Relaxed structures from a DFT study of one Cs atom on free-standing graphene with a divacancy whose 4 rim atoms are replaced by O

They can include metastable forms and reference structures, such as a clean host or a free molecule. Learned potentials proposed many of the starting structures, and made any amorphous part.

A slab (C66CsO4), relaxed in r2SCAN+rVV10:
71
Lattice="14.7285 0 0 -7.3642 12.7552 0 0 0 14" pbc="T T F"
C 3.073 3.909 5.85
C 4.306 4.611 5.848
C 1.838 6.036 5.849
C 4.299 6.021 5.845
C 6.751 6.012 5.849
C 3.063 6.735 5.845
C 5.523 6.719 5.845
C 3.055 8.144 5.847
C 5.515 8.139 5.845
C 4.289 8.846 5.846
C 6.732 8.842 5.849
C 9.217 0.347 5.866
C 11.671 0.304 5.866
O 1.846 0.418 5.871
C 4.274 0.37 5.864
C 6.747 0.357 5.864
C 11.746 1.721 5.87
O -0.564 1.809 5.873
C 1.846 1.802 5.857
C 4.304 1.793 5.859
C 6.766 1.771 5.862
C 9.239 1.759 5.867
C 0.635 2.501 5.858
C 3.072 2.504 5.855
C 5.527 2.482 5.857
C 7.998 2.474 5.863
C 10.483 2.45 5.869
C 12.936 2.495 5.867
C -1.819 3.888 5.865
C 0.63 3.914 5.856
C 5.532 3.901 5.852
C 7.996 3.887 5.859
C 10.46 3.874 5.866
C -0.601 4.625 5.86
C 1.847 4.617 5.85
C 6.76 4.6 5.853
C 9.22 4.591 5.861
C 11.671 4.599 5.864
C -3.066 6.023 5.862
C -0.617 6.029 5.858
C 9.213 6.01 5.858
C -1.852 6.746 5.861
C 0.61 6.743 5.853
C 7.978 6.727 5.853
C 10.428 6.733 5.861
C 7.963 8.13 5.853
C -4.31 8.157 5.862
C -1.859 8.165 5.862
C 0.601 8.156 5.854
C -3.098 8.882 5.864
C -0.634 8.869 5.86
C 1.829 8.854 5.852
C 9.18 8.867 5.86
C -5.575 10.261 5.863
C -3.122 10.305 5.867
C -0.637 10.282 5.862
C 1.834 10.274 5.857
C 4.289 10.252 5.852
C 6.727 10.255 5.852
O 7.925 10.947 5.865
C -4.385 11.035 5.867
C -1.877 10.997 5.865
C 0.596 10.985 5.862
C 3.057 10.963 5.858
C 5.515 10.954 5.853
O 5.515 12.338 5.869
C -1.856 12.408 5.864
C 0.614 12.398 5.864
C 3.087 12.385 5.865
C -4.309 12.452 5.866
Cs 7.362 12.749 8.155

A slab (C66CsO4), relaxed in r2SCAN+rVV10:
71
Lattice="14.7285 0 0 -7.3642 12.7552 0 0 0 14" pbc="T T F"
Cs 7.26 12.3 5.74
O 12.047 0.207 6.112
C 11.574 0.42 7.241
O -0.587 1.807 7.838
C 11.73 1.778 7.82
C 3.072 12.382 7.758
C 9.229 0.34 7.926
C 12.927 2.492 7.91
C 3.105 10.987 7.914
O 1.867 0.396 8.017
C 1.842 1.779 8.021
C 9.239 1.766 7.971
C 0.622 2.479 7.97
C 10.482 2.471 7.99
C 0.636 3.895 8.033
C 1.869 10.282 8.018
C 4.376 10.289 8.037
C 0.626 10.982 8.033
C 0.627 12.394 8.025
C 6.756 0.349 8.07
C 4.285 0.359 8.085
C 4.302 1.782 8.081
C 6.767 1.763 8.075
C 3.069 2.489 8.068
C 5.532 2.474 8.096
C 8.009 2.465 8.061
C -1.809 3.894 8.054
C 3.078 3.899 8.084
C 5.536 3.893 8.122
C 8 3.885 8.129
C 10.465 3.882 8.106
C -0.59 4.616 8.066
C 1.856 4.608 8.076
C 4.312 4.601 8.116
C 11.684 4.596 8.113
C -0.595 6.026 8.105
C 1.855 6.029 8.098
C 4.31 6.016 8.132
C -1.831 6.739 8.139
C 0.632 6.74 8.102
C 3.084 6.736 8.109
C -1.836 8.159 8.142
C 0.632 8.157 8.1
C 3.089 8.152 8.09
C -0.607 8.865 8.108
C 1.86 8.862 8.077
C 4.322 8.865 8.101
C -3.1 10.295 8.139
C -0.613 10.276 8.085
C -4.364 11.019 8.145
C -1.857 10.986 8.104
C 5.593 11.018 8.132
C -4.307 12.441 8.088
C -1.844 12.399 8.092
C 6.767 4.592 8.153
C 9.228 4.591 8.155
C -3.048 6.02 8.155
C 6.762 6.005 8.188
C 9.226 6.007 8.196
C 5.536 6.715 8.17
C 7.993 6.711 8.213
C 10.448 6.727 8.19
C -4.286 8.147 8.195
C 5.532 8.133 8.171
C 7.984 8.117 8.234
C 6.76 8.826 8.217
C 9.204 8.846 8.224
C -3.074 8.873 8.163
C -5.564 10.247 8.213
C 6.718 10.233 8.215
O 7.977 10.904 8.259
